Relaxed point defects in PbHfO3 (Pbam)

Each is one defect in a periodic cell, named by the atoms that it adds and removes. Nearby atoms may have rearranged, and its site needn't be the most stable one. Unless it was free, the lattice is the bulk crystal's, which may come from another functional.

F in place of one O atom (FHf16O47Pb16, charge -1), loosely relaxed in r2SCAN+rVV10:
80
Lattice="-5.8366 0 8.156 5.8366 0 8.156 0 11.7042 0" pbc="T T T"
O 0.089 11.587 1.812
F -0.512 6.37 1.862
Hf 1.384 1.413 2.045
Hf -1.4 10.228 2.036
O -0.186 2.641 2.381
O 0.007 8.821 2.418
Pb 1.281 4.455 3.665
O 1.704 1.122 4.089
Pb -1.613 1.545 4.084
O -1.212 4.74 4.058
O 1.217 6.961 4.066
Pb -1.315 7.37 4.115
Pb 1.639 10.197 4.105
O -1.701 10.532 4.095
O -2.877 2.92 5.803
O -0.144 8.657 5.9
O -3.112 8.943 5.939
O 2.786 8.861 5.921
O 3.088 2.771 6.009
O -0.051 2.857 5.959
Hf 1.402 1.497 6.122
Hf -1.47 4.401 6.1
Hf 4.363 4.39 6.128
Hf -4.325 7.28 6.136
Hf 1.467 7.268 6.098
Hf -1.414 10.25 6.141
O -2.783 5.99 6.155
O 2.976 5.9 6.334
O 0.094 11.608 6.294
O -2.88 0.061 6.507
O 0.034 5.821 6.51
O 2.944 11.696 6.465
Pb 4.461 7.368 7.849
Pb 4.135 1.439 8.121
O 1.409 7.633 8.148
Pb -4.175 10.349 8.098
Pb 1.693 10.285 8.106
Pb -1.674 1.473 8.165
O -4.316 1.836 8.175
O 1.576 1.756 8.175
O -1.39 4.093 8.155
O 4.549 4.135 8.191
Pb 1.258 4.442 8.191
Pb -1.241 7.281 8.189
O -4.507 7.491 8.193
O -1.546 9.904 8.163
O 4.275 9.904 8.16
Pb -4.499 4.428 8.418
O -2.897 0.012 9.839
O 0.023 5.843 9.849
O 2.952 0.012 9.901
O 0.017 11.69 10.014
O 2.803 5.724 10.062
O -2.793 5.986 10.074
Hf 1.425 1.442 10.215
Hf 4.332 4.345 10.205
Hf -1.468 4.419 10.19
Hf 1.532 7.3 10.179
Hf -4.334 7.413 10.207
Hf -1.405 10.259 10.187
O -2.892 2.918 10.368
O 0.096 3.004 10.424
O -0.128 8.656 10.379
O 2.855 8.825 10.441
O 2.969 2.881 10.502
O -3.023 8.877 10.457
O -1.271 4.697 12.231
O 1.23 7.051 12.231
Pb -1.208 7.341 12.197
Pb 1.711 10.197 12.227
O -1.645 10.575 12.237
O 1.62 1.085 12.25
Pb -1.682 1.58 12.265
Pb 1.28 4.338 12.252
O 0.026 2.929 13.943
O -0.168 8.647 14.117
Hf 1.429 1.512 14.269
Hf -1.409 10.273 14.255
O -0.001 5.848 14.492
O 0.06 11.666 14.495
